Relaxed point defects in TaNb2B4 (Immm)

Each is one defect in a periodic cell, named by the atoms that it adds and removes. Nearby atoms may have rearranged, and its site needn't be the most stable one. Unless it was free, the lattice is the bulk crystal's, which may come from another functional.

One interstitial He atom (B40HeNb20Ta10), relaxed in PBEsol with the lattice free:
71
Lattice="0 0 -14.0796 9.3917 -3.2805 0 7.8271 -8.1994 7.0398" pbc="T T T"
B 4.691 -1.643 -13.18
B 3.13 -1.644 -12.223
Nb 4.704 -3.28 -11.481
Nb 7.83 -3.199 -11.546
He 7.829 -4.923 -10.584
Nb 6.202 -4.922 -9.591
Nb 9.456 -4.924 -9.591
Nb 3.132 -1.642 -9.646
B 7.831 -6.584 -8.856
B 10.97 -6.573 -8.897
B 4.688 -3.273 -8.897
B 7.827 -3.262 -8.856
B 15.649 -9.848 -7.943
B 9.403 -6.571 -7.935
B 3.133 -3.283 -7.942
B 6.255 -3.275 -7.935
Ta 10.961 -8.206 -7.04
Ta 4.693 -4.917 -7.041
Ta 7.829 -4.923 -7.035
Ta 10.965 -4.929 -7.041
Ta 4.697 -1.64 -7.04
B 6.26 -6.541 -6.152
B 9.398 -3.305 -6.152
B 9.402 -6.567 -6.135
B 3.133 -3.283 -6.134
B 6.256 -3.279 -6.135
B 14.078 -9.822 -5.194
B 10.963 -6.567 -5.181
B 7.838 -6.545 -5.194
B 4.695 -3.28 -5.181
B 7.82 -3.301 -5.194
Nb 9.388 -8.201 -4.444
Nb 12.52 -8.202 -4.436
Nb 6.261 -4.921 -4.438
Nb 9.397 -4.925 -4.438
Nb 3.138 -1.644 -4.436
Nb 14.09 -9.847 -2.61
Nb 7.827 -6.568 -2.61
Nb 10.961 -6.563 -2.61
Nb 4.697 -3.283 -2.61
Nb 7.831 -3.278 -2.61
B 9.407 -8.196 -1.862
B 12.527 -8.202 -1.865
B 6.265 -4.922 -1.866
B 9.393 -4.924 -1.866
B 3.131 -1.644 -1.865
B 7.837 -8.198 -0.903
B 10.967 -8.201 -0.908
B 14.088 -8.205 -0.914
B 7.829 -4.923 -0.922
B 1.57 -1.641 -0.914
B 4.691 -1.645 -0.908
Ta 15.655 -9.846 -0.01
Ta 9.398 -6.564 -0.01
Ta 3.133 -3.283 -0.003
Ta 6.26 -3.282 -0.01
B 10.967 -8.203 0.9
B 14.085 -8.201 0.892
B 7.829 -4.923 0.895
B 1.573 -1.645 0.892
B 9.407 -8.223 1.846
B 6.247 -4.921 1.804
B 9.411 -4.925 1.804
B 12.528 -8.202 1.857
Nb 7.828 -6.647 2.533
Nb 14.097 -9.845 2.596
Nb 10.953 -6.566 2.599
Nb 9.395 -8.199 4.43
Nb 12.525 -8.204 4.433
B 14.078 -9.85 5.178
Ta 7.83 -8.2 7.03
